Relaxed structures: P63/m Ti3Se4(10-10) on P63mc AlN(11-20)

3 cells of Ti3Se4(10-10) on 4 of AlN(11-20), with [1-210] along [0001]; the film is strained by +0.9% and +0.4% in the plane and −0.4% along its normal. The learned potential PET-MAD placed the film on the substrate, for up to three pairs of terminations. DFT then relaxed up to 6 Å on each side of the interface, with the rest of the substrate held and the rest of the film rigid, and the same atoms of each slab alone.

The strained slab of P63/m Ti3Se4(10-10) alone (48 Se and 36 Ti atoms), relaxed in r2SCAN+rVV10:
84
Lattice="9.9436 0 0 0 10.7442 0 0 0 28.8" pbc="T T F"
Ti 9.582 2.558 6.753
Ti 9.584 5.604 6.754
Ti 9.514 9.454 6.905
Se 1.967 2.258 7.098
Se 1.969 5.904 7.098
Se 1.937 9.452 7.074
Se 8.335 0.622 7.899
Se 8.337 7.541 7.9
Se 8.229 4.081 8.103
Ti 0.852 4.082 8.649
Ti 0.905 0.483 8.69
Ti 0.907 7.676 8.691
Se 3.103 0.486 10.164
Se 3.098 4.084 10.179
Se 3.103 7.682 10.164
Se 0.127 2.287 10.43
Se 0.128 5.873 10.431
Se 0.127 9.452 10.432
Ti 8.192 0.507 10.643
Se 6.363 2.279 10.6
Se 6.363 5.881 10.6
Ti 8.192 7.652 10.643
Se 6.386 9.452 10.58
Ti 8.164 4.079 10.676
Ti 3.957 2.285 11.75
Ti 3.957 5.885 11.751
Ti 3.964 9.457 11.761
Ti 1.264 0.503 11.962
Ti 1.251 4.08 11.959
Ti 1.264 7.657 11.962
Se 8.812 0.494 13.127
Ti 7.003 2.281 13.068
Se 8.812 4.075 13.127
Ti 7.003 5.862 13.068
Se 8.812 7.657 13.127
Ti 7.003 9.443 13.068
Se 5.104 0.508 13.263
Se 5.104 4.09 13.263
Se 5.104 7.671 13.263
Se 2.116 2.289 13.548
Se 2.116 5.87 13.548
Se 2.116 9.452 13.548
Ti 4.339 2.3 14.984
Ti 4.339 5.881 14.984
Ti 4.339 9.462 14.984
Se 6.804 2.298 15.699
Se 6.804 5.879 15.699
Se 6.804 9.46 15.699
Se 3.373 0.51 16.515
Se 3.373 4.092 16.515
Se 3.373 7.673 16.515
Ti 5.837 0.515 17.232
Ti 5.837 4.097 17.232
Ti 5.837 7.678 17.232
Se 8.019 0.511 18.778
Se 8.019 4.092 18.778
Se 8.019 7.673 18.778
Se 1.241 2.302 18.873
Se 4.997 2.304 18.928
Se 1.241 5.883 18.873
Se 4.997 5.885 18.928
Se 1.241 9.465 18.873
Se 4.997 9.467 18.928
Ti 3.087 0.51 19.085
Ti 3.087 4.092 19.085
Ti 3.087 7.673 19.085
Ti 8.922 2.303 20.377
Ti 8.922 5.884 20.377
Ti 8.922 9.466 20.377
Ti 6.09 0.51 20.462
Ti 6.09 4.091 20.462
Ti 6.09 7.673 20.462
Ti 1.863 2.308 21.244
Ti 1.863 5.89 21.244
Ti 1.863 9.471 21.244
Se 3.656 0.515 21.603
Se 3.656 4.097 21.603
Se 3.656 7.678 21.603
Se 0.126 0.512 21.948
Se 0.126 4.094 21.948
Se 0.126 7.675 21.948
Se 6.973 2.304 22
Se 6.973 5.886 22
Se 6.973 9.467 22

The interface (96 Al, 96 N, 48 Se and 36 Ti atoms), relaxed in r2SCAN+rVV10:
276
Lattice="9.9436 0 0 0 10.7442 0 0 0 48" pbc="T T F"
N 3.107 0.896 6.755
N 8.079 0.896 6.755
N 0.623 4.478 6.756
N 5.595 4.478 6.756
N 3.107 6.269 6.755
N 8.079 6.269 6.755
N 0.623 9.85 6.756
N 5.595 9.85 6.756
Al 4.869 0.734 6.927
Al 9.841 0.734 6.927
Al 2.385 4.64 6.924
Al 7.357 4.64 6.924
Al 4.869 6.106 6.927
Al 9.841 6.106 6.927
Al 2.385 10.012 6.924
Al 7.357 10.012 6.924
Al 2.488 1.804 8.239
Al 7.459 1.804 8.239
Al 0.001 3.568 8.238
Al 4.973 3.568 8.238
Al 2.488 7.176 8.239
Al 7.459 7.176 8.239
Al 0.001 8.94 8.238
Al 4.973 8.94 8.238
N 0.591 1.79 8.276
N 5.563 1.79 8.276
N 3.077 3.582 8.274
N 8.049 3.582 8.274
N 0.591 7.162 8.276
N 5.563 7.162 8.276
N 3.077 8.954 8.274
N 8.049 8.954 8.274
N 3.063 0.905 9.832
N 8.035 0.905 9.832
N 0.577 4.468 9.831
Al 2.478 4.482 9.85
N 5.549 4.468 9.831
Al 7.45 4.482 9.85
N 3.063 6.277 9.832
N 8.035 6.277 9.832
N 0.577 9.84 9.831
N 5.549 9.84 9.831
Al 2.478 9.854 9.85
Al 7.45 9.854 9.85
Al 4.963 0.891 9.851
Al 9.935 0.891 9.851
Al 4.963 6.263 9.851
Al 9.935 6.263 9.851
N 0.582 1.79 11.384
Al 2.478 1.794 11.386
N 5.554 1.79 11.384
Al 7.449 1.794 11.386
N 3.068 3.582 11.383
Al 4.963 3.579 11.386
N 8.039 3.582 11.383
Al 9.935 3.579 11.386
N 0.582 7.162 11.384
Al 2.478 7.166 11.386
N 5.554 7.162 11.384
Al 7.449 7.166 11.386
N 3.068 8.954 11.383
Al 4.963 8.951 11.386
N 8.039 8.954 11.383
Al 9.935 8.951 11.386
N 3.066 0.895 12.932
Al 4.963 0.895 12.932
N 8.038 0.895 12.932
Al 9.935 0.895 12.932
N 0.58 4.477 12.932
Al 2.478 4.477 12.932
N 5.552 4.477 12.932
Al 7.449 4.477 12.932
N 3.066 6.267 12.932
Al 4.963 6.267 12.932
N 8.038 6.267 12.932
Al 9.935 6.267 12.932
N 0.58 9.849 12.932
Al 2.478 9.849 12.932
N 5.552 9.849 12.932
Al 7.449 9.849 12.932
N 0.58 1.791 14.483
Al 2.478 1.791 14.483
N 5.552 1.791 14.483
Al 7.449 1.791 14.483
N 3.066 3.581 14.483
Al 4.963 3.581 14.483
N 8.038 3.581 14.483
Al 9.935 3.581 14.483
N 0.58 7.163 14.483
Al 2.478 7.163 14.483
N 5.552 7.163 14.483
Al 7.449 7.163 14.483
N 3.066 8.954 14.483
Al 4.963 8.954 14.483
N 8.038 8.954 14.483
Al 9.935 8.954 14.483
N 3.066 0.895 16.034
Al 4.963 0.895 16.034
N 8.038 0.895 16.034
Al 9.935 0.895 16.034
N 0.58 4.477 16.034
Al 2.478 4.477 16.034
N 5.552 4.477 16.034
Al 7.449 4.477 16.034
N 3.066 6.267 16.034
Al 4.963 6.267 16.034
N 8.038 6.267 16.034
Al 9.935 6.267 16.034
N 0.58 9.849 16.034
Al 2.478 9.849 16.034
N 5.552 9.849 16.034
Al 7.449 9.849 16.034
N 0.58 1.791 17.585
Al 2.478 1.791 17.585
N 5.552 1.791 17.585
Al 7.449 1.791 17.585
N 3.066 3.581 17.585
Al 4.963 3.581 17.585
N 8.038 3.581 17.585
Al 9.935 3.581 17.585
N 0.58 7.163 17.585
Al 2.478 7.163 17.585
N 5.552 7.163 17.585
Al 7.449 7.163 17.585
N 3.066 8.954 17.585
Al 4.963 8.954 17.585
N 8.038 8.954 17.585
Al 9.935 8.954 17.585
N 3.066 0.893 19.137
Al 4.963 0.894 19.136
N 8.04 0.892 19.139
Al 9.938 0.896 19.136
N 0.576 4.475 19.138
Al 2.475 4.477 19.132
N 5.558 4.477 19.133
Al 7.453 4.476 19.146
N 3.066 6.269 19.134
Al 4.962 6.266 19.133
N 8.039 6.272 19.146
Al 9.938 6.266 19.133
N 0.574 9.846 19.141
N 5.561 9.848 19.139
Al 2.476 9.851 19.136
Al 7.456 9.845 19.158
N 0.578 1.781 20.677
Al 2.478 1.79 20.692
N 5.55 1.778 20.684
Al 7.448 1.792 20.678
N 3.067 3.581 20.665
Al 4.967 3.577 20.676
N 8.037 3.589 20.708
Al 9.937 3.573 20.692
N 0.58 7.162 20.671
Al 2.481 7.172 20.685
N 5.552 7.162 20.676
Al 7.444 7.163 20.693
Al 9.938 8.949 20.688
N 3.066 8.969 20.686
Al 4.967 8.954 20.678
N 8.035 8.96 20.756
N 0.574 4.485 22.246
Al 2.472 4.487 22.233
N 5.593 4.491 22.233
Al 0.012 6.258 22.245
N 3.087 6.254 22.223
Al 4.972 6.252 22.25
Al 0.015 0.918 22.277
N 3.068 0.88 22.265
Al 4.951 0.894 22.273
N 8.056 0.887 22.256
Al 7.476 4.487 22.307
N 8.059 6.291 22.283
Al 2.467 9.849 22.272
N 0.566 9.86 22.261
N 5.581 9.857 22.266
Al 7.467 9.875 22.34
Al 7.332 1.936 23.584
Al 4.878 3.475 23.609
Al 4.853 8.794 23.582
N 0.65 1.838 23.707
N 5.565 1.823 23.727
Al 2.436 1.949 23.691
Al 9.905 3.497 23.727
N 3.114 3.62 23.685
N 0.637 7.165 23.691
Al 2.436 7.17 23.715
N 5.605 7.185 23.71
Al 7.374 7.311 23.669
Al 9.925 8.819 23.66
N 3.083 8.875 23.705
N 8.085 3.548 23.805
N 8.108 9 24.012
Se 3.012 5.946 26.14
Se 9.885 0.48 26.222
Se 3.006 2.165 26.294
Se 0.061 4.101 26.293
Ti 8.131 9.363 26.289
Se 9.91 7.602 26.434
Se 2.956 9.448 26.374
Se 6.326 0.503 26.558
Se 6.289 4.104 26.581
Se 6.31 7.569 26.666
Ti 8.143 2.355 26.772
Ti 8.148 5.809 26.937
Ti 3.892 4.097 27.724
Ti 3.924 0.43 27.835
Ti 3.894 7.654 27.817
Ti 1.015 2.161 27.876
Ti 1.119 5.93 27.902
Ti 1.01 9.462 27.922
Se 8.6 9.446 29.014
Ti 6.863 0.52 29.079
Ti 6.88 4.068 29.084
Ti 6.893 7.588 29.139
Se 8.707 2.269 29.21
Se 4.979 2.292 29.287
Se 4.97 5.837 29.298
Se 8.753 5.83 29.329
Se 5.042 9.42 29.321
Se 1.977 4.041 29.413
Se 1.961 0.463 29.522
Se 1.97 7.669 29.529
Ti 4.177 0.477 31.005
Ti 4.177 4.058 31.005
Ti 4.177 7.639 31.005
Se 6.643 0.475 31.72
Se 6.643 4.056 31.72
Se 6.643 7.637 31.72
Se 3.212 2.269 32.536
Se 3.212 5.85 32.536
Se 3.212 9.432 32.536
Ti 5.676 2.274 33.254
Ti 5.676 5.855 33.254
Ti 5.676 9.436 33.254
Se 7.902 2.277 34.695
Se 7.902 5.859 34.695
Se 7.902 9.44 34.695
Se 4.918 0.48 34.974
Se 4.918 4.061 34.974
Se 4.918 7.642 34.974
Se 1.207 0.493 35.113
Se 1.207 4.074 35.113
Se 1.207 7.656 35.113
Ti 3.015 2.291 35.17
Ti 3.015 5.873 35.17
Ti 3.015 9.454 35.17
Ti 8.752 0.498 36.286
Ti 8.752 4.08 36.286
Ti 8.752 7.661 36.286
Ti 6.078 2.276 36.489
Ti 6.078 5.858 36.489
Ti 6.078 9.439 36.489
Ti 1.881 0.493 37.563
Se 3.686 2.283 37.642
Ti 1.881 4.075 37.563
Se 3.686 5.865 37.642
Ti 1.881 7.656 37.563
Se 3.686 9.446 37.642
Se 9.925 2.284 37.775
Se 9.925 5.865 37.775
Se 9.925 9.447 37.775
Se 6.931 0.488 38.071
Se 6.931 4.069 38.071
Se 6.931 7.651 38.071
Ti 9.144 0.49 39.53
Ti 9.144 4.071 39.53
Ti 9.144 7.653 39.53
Se 1.752 0.497 40.246
Se 1.752 4.078 40.246
Se 1.752 7.659 40.246
Se 8.067 2.283 41.084
Se 8.067 5.865 41.084
Se 8.067 9.446 41.084
Ti 0.473 2.289 41.346
Ti 0.473 5.871 41.346
Ti 0.473 9.452 41.346

The strained slab of P63/m Ti3Se4(10-10) alone (48 Se and 36 Ti atoms), relaxed in r2SCAN+rVV10:
84
Lattice="9.9436 0 0 0 10.7442 0 0 0 28.8" pbc="T T F"
Se 9.907 0.462 6.848
Se 3.027 2.253 6.838
Se 9.907 4.043 6.848
Se 3.027 5.834 6.838
Se 9.907 7.625 6.848
Se 3.027 9.415 6.838
Se 6.354 0.462 7.214
Se 6.354 4.043 7.214
Se 6.354 7.625 7.214
Ti 8.176 2.253 7.492
Ti 8.176 5.834 7.492
Ti 8.176 9.416 7.492
Ti 3.943 0.462 8.357
Ti 3.943 4.043 8.357
Ti 3.943 7.625 8.357
Ti 1.062 2.253 8.464
Ti 1.062 5.834 8.464
Ti 1.062 9.416 8.464
Ti 6.898 0.462 9.729
Ti 6.898 4.043 9.729
Ti 6.898 7.625 9.729
Se 5.01 2.252 9.908
Se 8.752 2.252 9.888
Se 5.01 5.834 9.908
Se 8.752 5.834 9.888
Se 5.01 9.415 9.908
Se 8.752 9.415 9.888
Se 1.996 0.462 10.042
Se 1.996 4.043 10.042
Se 1.996 7.625 10.042
Ti 4.17 0.462 11.611
Ti 4.17 4.043 11.611
Ti 4.17 7.625 11.611
Se 6.636 0.46 12.325
Se 6.636 4.041 12.325
Se 6.636 7.623 12.325
Se 3.205 2.254 13.142
Se 3.205 5.836 13.142
Se 3.205 9.417 13.142
Ti 5.669 2.259 13.859
Ti 5.669 5.84 13.859
Ti 5.669 9.422 13.859
Se 7.896 2.263 15.3
Se 7.896 5.844 15.3
Se 7.896 9.425 15.3
Se 4.911 0.465 15.58
Se 4.911 4.046 15.58
Se 4.911 7.628 15.58
Se 1.2 0.478 15.719
Se 1.2 4.06 15.719
Se 1.2 7.641 15.719
Ti 3.008 2.277 15.775
Ti 3.008 5.858 15.775
Ti 3.008 9.44 15.775
Ti 8.746 0.484 16.891
Ti 8.746 4.065 16.891
Ti 8.746 7.647 16.891
Ti 6.071 2.262 17.095
Ti 6.071 5.843 17.095
Ti 6.071 9.424 17.095
Ti 1.874 0.479 18.169
Se 3.679 2.269 18.247
Ti 1.874 4.06 18.169
Se 3.679 5.85 18.247
Ti 1.874 7.642 18.169
Se 3.679 9.431 18.247
Se 9.918 2.269 18.38
Se 9.918 5.851 18.38
Se 9.918 9.432 18.38
Se 6.924 0.473 18.676
Se 6.924 4.055 18.676
Se 6.924 7.636 18.676
Ti 9.137 0.475 20.136
Ti 9.137 4.057 20.136
Ti 9.137 7.638 20.136
Se 1.745 0.482 20.852
Se 1.745 4.063 20.852
Se 1.745 7.645 20.852
Se 8.06 2.269 21.69
Se 8.06 5.85 21.69
Se 8.06 9.431 21.69
Ti 0.466 2.275 21.951
Ti 0.466 5.856 21.951
Ti 0.466 9.438 21.951

The interface (96 Al, 96 N, 48 Se and 36 Ti atoms), relaxed in r2SCAN+rVV10:
276
Lattice="9.9436 0 0 0 10.7442 0 0 0 50.4" pbc="T T F"
N 3.107 0.896 6.643
N 8.079 0.896 6.643
N 0.623 4.478 6.644
N 5.595 4.478 6.644
N 3.107 6.269 6.643
N 8.079 6.269 6.643
N 0.623 9.85 6.644
N 5.595 9.85 6.644
Al 4.869 0.734 6.814
Al 9.841 0.734 6.814
Al 2.385 4.64 6.811
Al 7.357 4.64 6.811
Al 4.869 6.106 6.814
Al 9.841 6.106 6.814
Al 2.385 10.012 6.811
Al 7.357 10.012 6.811
Al 2.488 1.804 8.126
Al 7.459 1.804 8.126
Al 0.001 3.568 8.125
Al 4.973 3.568 8.125
Al 2.488 7.176 8.126
Al 7.459 7.176 8.126
Al 0.001 8.94 8.125
Al 4.973 8.94 8.125
N 0.591 1.79 8.164
N 5.563 1.79 8.164
N 3.077 3.582 8.162
N 8.049 3.582 8.162
N 0.591 7.162 8.164
N 5.563 7.162 8.164
N 3.077 8.954 8.162
N 8.049 8.954 8.162
N 3.063 0.905 9.719
Al 4.963 0.891 9.738
N 8.035 0.905 9.719
Al 9.935 0.891 9.738
N 0.577 4.468 9.719
Al 2.478 4.482 9.737
N 5.549 4.468 9.719
Al 7.45 4.482 9.737
N 3.063 6.277 9.719
Al 4.963 6.263 9.738
N 8.035 6.277 9.719
Al 9.935 6.263 9.738
N 0.577 9.84 9.719
N 5.549 9.84 9.719
Al 2.478 9.854 9.737
Al 7.45 9.854 9.737
N 0.582 1.79 11.272
Al 2.478 1.794 11.274
N 5.554 1.79 11.272
Al 7.449 1.794 11.274
N 3.068 3.582 11.271
Al 4.963 3.579 11.273
N 8.039 3.582 11.271
Al 9.935 3.579 11.273
N 0.582 7.162 11.272
Al 2.478 7.166 11.274
N 5.554 7.162 11.272
Al 7.449 7.166 11.274
N 3.068 8.954 11.271
Al 4.963 8.951 11.273
N 8.039 8.954 11.271
Al 9.935 8.951 11.273
N 3.066 0.895 12.82
Al 4.963 0.895 12.82
N 8.038 0.895 12.82
Al 9.935 0.895 12.82
N 0.58 4.477 12.82
Al 2.478 4.477 12.82
N 5.552 4.477 12.82
Al 7.449 4.477 12.82
N 3.066 6.267 12.82
Al 4.963 6.267 12.82
N 8.038 6.267 12.82
Al 9.935 6.267 12.82
N 0.58 9.849 12.82
Al 2.478 9.849 12.82
N 5.552 9.849 12.82
Al 7.449 9.849 12.82
N 0.58 1.791 14.371
Al 2.478 1.791 14.371
N 5.552 1.791 14.371
Al 7.449 1.791 14.371
N 3.066 3.581 14.371
Al 4.963 3.581 14.371
N 8.038 3.581 14.371
Al 9.935 3.581 14.371
N 0.58 7.163 14.371
Al 2.478 7.163 14.371
N 5.552 7.163 14.371
Al 7.449 7.163 14.371
N 3.066 8.954 14.371
Al 4.963 8.954 14.371
N 8.038 8.954 14.371
Al 9.935 8.954 14.371
N 3.066 0.895 15.922
Al 4.963 0.895 15.922
N 8.038 0.895 15.922
Al 9.935 0.895 15.922
N 0.58 4.477 15.922
Al 2.478 4.477 15.922
N 5.552 4.477 15.922
Al 7.449 4.477 15.922
N 3.066 6.267 15.922
Al 4.963 6.267 15.922
N 8.038 6.267 15.922
Al 9.935 6.267 15.922
N 0.58 9.849 15.922
Al 2.478 9.849 15.922
N 5.552 9.849 15.922
Al 7.449 9.849 15.922
N 0.58 1.791 17.472
Al 2.478 1.791 17.472
N 5.552 1.791 17.472
Al 7.449 1.791 17.472
N 3.066 3.581 17.472
Al 4.963 3.581 17.472
N 8.038 3.581 17.472
Al 9.935 3.581 17.472
N 0.58 7.163 17.472
Al 2.478 7.163 17.472
N 5.552 7.163 17.472
Al 7.449 7.163 17.472
N 3.066 8.954 17.472
Al 4.963 8.954 17.472
N 8.038 8.954 17.472
Al 9.935 8.954 17.472
N 3.067 0.898 19.021
Al 4.965 0.899 19.024
N 8.039 0.898 19.023
Al 9.935 0.897 19.028
N 0.583 4.477 19.024
Al 2.482 4.479 19.031
N 5.551 4.476 19.028
Al 7.449 4.478 19.031
N 3.068 6.269 19.024
Al 4.968 6.266 19.03
N 8.038 6.268 19.03
Al 9.934 6.266 19.03
N 0.584 9.851 19.017
Al 2.48 9.851 19.025
N 5.552 9.851 19.017
Al 7.449 9.85 19.019
N 0.576 1.789 20.58
Al 2.475 1.803 20.559
N 5.553 1.792 20.565
Al 7.451 1.802 20.57
N 3.064 3.597 20.59
Al 4.966 3.584 20.583
N 8.036 3.597 20.587
Al 9.935 3.583 20.567
N 0.574 7.149 20.589
Al 2.477 7.164 20.567
N 5.553 7.152 20.582
Al 7.454 7.158 20.59
Al 4.964 8.944 20.553
Al 9.936 8.946 20.552
N 3.066 8.958 20.575
N 8.039 8.954 20.556
N 3.075 0.902 22.117
Al 4.966 0.895 22.143
N 8.053 0.893 22.123
N 0.595 4.473 22.146
N 3.081 6.274 22.139
N 0.607 9.853 22.107
N 5.558 9.86 22.107
Al 7.451 9.865 22.122
Al 0.003 0.879 22.169
Al 2.496 4.492 22.191
N 5.562 4.481 22.16
Al 7.456 4.475 22.191
Al 4.982 6.265 22.183
N 8.044 6.261 22.176
Al 9.939 6.252 22.192
Al 2.494 9.87 22.161
Al 2.406 1.945 23.491
Al 9.857 3.399 23.49
Al 2.403 7.335 23.496
Al 4.872 8.82 23.474
Al 9.857 8.808 23.457
N 5.567 1.792 23.618
Al 7.36 1.85 23.563
Al 4.888 3.451 23.564
Al 7.373 7.305 23.594
N 8.092 8.967 23.573
N 0.637 1.769 23.674
N 8.083 3.519 23.658
N 3.103 3.588 23.69
N 0.634 7.177 23.672
N 5.577 7.19 23.663
N 3.104 8.98 23.668
Se 7.454 0.337 25.895
Se 6.374 3.926 26.052
Se 8.05 7.27 26.105
Ti 7.084 2.151 27.549
Ti 7.345 9.238 27.543
Ti 7.134 5.598 27.62
Se 5.008 2.069 28.921
Se 5.013 5.709 28.937
Se 5.115 9.242 28.852
Se 8.09 0.322 29.188
Se 8.144 3.867 29.151
Se 1.784 0.272 29.274
Se 1.776 3.889 29.271
Se 8.063 7.448 29.268
Se 1.78 7.49 29.276
Ti 9.906 9.247 29.513
Ti 0.031 2.057 29.558
Ti 0.017 5.715 29.567
Ti 4.167 0.255 30.487
Ti 4.147 3.888 30.492
Ti 4.161 7.51 30.5
Ti 6.882 2.096 30.706
Ti 6.88 5.648 30.731
Ti 6.884 9.267 30.723
Ti 1.127 0.333 31.779
Ti 1.14 3.886 31.78
Ti 1.123 7.437 31.781
Se 9.26 9.263 31.945
Se 3.029 2.091 31.983
Se 9.242 2.103 31.958
Se 3.026 5.68 31.988
Se 9.241 5.658 31.97
Se 3.006 9.259 31.996
Se 6.008 0.297 32.281
Se 6.008 3.878 32.281
Se 6.008 7.459 32.281
Ti 3.785 0.307 33.716
Ti 3.785 3.889 33.716
Ti 3.785 7.47 33.716
Se 1.32 0.305 34.431
Se 1.32 3.887 34.431
Se 1.32 7.468 34.431
Se 4.751 2.1 35.248
Se 4.751 5.681 35.248
Se 4.751 9.263 35.248
Ti 2.286 2.104 35.965
Ti 2.286 5.686 35.965
Ti 2.286 9.267 35.965
Se 0.06 2.108 37.406
Se 0.06 5.69 37.406
Se 0.06 9.271 37.406
Se 3.045 0.31 37.686
Se 3.045 3.892 37.686
Se 3.045 7.473 37.686
Se 6.755 0.324 37.825
Se 6.755 3.905 37.825
Se 6.755 7.487 37.825
Ti 4.931 2.107 37.911
Ti 4.931 5.689 37.911
Ti 4.931 9.27 37.911
Ti 9.15 0.316 39.023
Ti 9.15 3.898 39.023
Ti 9.15 7.479 39.023
Ti 1.898 2.104 39.175
Ti 1.898 5.685 39.175
Ti 1.898 9.267 39.175
Ti 6.042 0.32 40.147
Ti 6.042 3.901 40.147
Ti 6.042 7.482 40.147
Se 4.277 2.109 40.429
Se 4.277 5.691 40.429
Se 4.277 9.272 40.429
Se 7.886 2.108 40.626
Se 7.886 5.69 40.626
Se 7.886 9.271 40.626
Se 1.1 0.315 40.785
Se 1.1 3.896 40.785
Se 1.1 7.477 40.785
Ti 9.024 0.317 42.214
Ti 9.024 3.898 42.214
Ti 9.024 7.48 42.214
Se 9.268 2.109 43.832
Se 9.268 5.69 43.832
Se 9.268 9.271 43.832

The strained slab of P63/m Ti3Se4(10-10) alone (48 Se and 36 Ti atoms), relaxed in r2SCAN+rVV10:
84
Lattice="9.9436 0 0 0 10.7442 0 0 0 32" pbc="T T F"
Se 6.758 0.314 7.075
Se 6.797 3.895 7.07
Se 6.799 7.477 7.069
Ti 7.049 2.103 8.675
Ti 7.053 5.686 8.675
Ti 7.05 9.269 8.675
Se 4.993 2.106 10.053
Se 4.994 5.687 10.052
Se 4.993 9.267 10.053
Se 8.123 0.314 10.29
Se 8.121 3.895 10.293
Se 8.121 7.476 10.293
Se 1.782 0.315 10.424
Se 1.782 3.897 10.424
Se 1.782 7.477 10.424
Ti 0.009 2.106 10.714
Ti 0.009 5.686 10.714
Ti 0.009 9.266 10.714
Ti 4.144 0.315 11.651
Ti 4.144 3.898 11.652
Ti 4.144 7.477 11.652
Ti 6.879 2.102 11.814
Ti 6.878 5.684 11.815
Ti 6.878 9.266 11.814
Ti 1.117 0.316 12.918
Ti 1.117 3.897 12.918
Ti 1.117 7.48 12.918
Se 3.014 2.107 13.135
Se 9.229 2.106 13.108
Se 3.014 5.689 13.136
Se 9.229 5.688 13.109
Se 3.014 9.27 13.135
Se 9.229 9.27 13.108
Se 6.029 0.31 13.406
Se 6.029 3.891 13.406
Se 6.029 7.472 13.406
Ti 3.807 0.32 14.842
Ti 3.807 3.902 14.842
Ti 3.807 7.483 14.842
Se 1.341 0.318 15.557
Se 1.341 3.9 15.557
Se 1.341 7.481 15.557
Se 4.773 2.113 16.373
Se 4.773 5.694 16.373
Se 4.773 9.275 16.373
Ti 2.308 2.117 17.09
Ti 2.308 5.699 17.09
Ti 2.308 9.28 17.09
Se 0.082 2.121 18.532
Se 0.082 5.702 18.532
Se 0.082 9.284 18.532
Se 3.066 0.323 18.811
Se 3.066 3.905 18.811
Se 3.066 7.486 18.811
Se 6.777 0.337 18.95
Ti 4.953 2.12 19.036
Se 6.777 3.918 18.95
Ti 4.953 5.702 19.036
Se 6.777 7.5 18.95
Ti 4.953 9.283 19.036
Ti 9.172 0.329 20.149
Ti 9.172 3.911 20.149
Ti 9.172 7.492 20.149
Ti 1.92 2.117 20.3
Ti 1.92 5.698 20.3
Ti 1.92 9.279 20.3
Ti 6.064 0.333 21.272
Ti 6.064 3.914 21.272
Ti 6.064 7.495 21.272
Se 4.299 2.122 21.554
Se 4.299 5.703 21.554
Se 4.299 9.285 21.554
Se 7.908 2.121 21.751
Se 7.908 5.702 21.751
Se 7.908 9.284 21.751
Se 1.121 0.327 21.911
Se 1.121 3.909 21.911
Se 1.121 7.49 21.911
Ti 9.046 0.33 23.339
Ti 9.046 3.911 23.339
Ti 9.046 7.493 23.339
Se 9.29 2.122 24.957
Se 9.29 5.703 24.957
Se 9.29 9.284 24.957
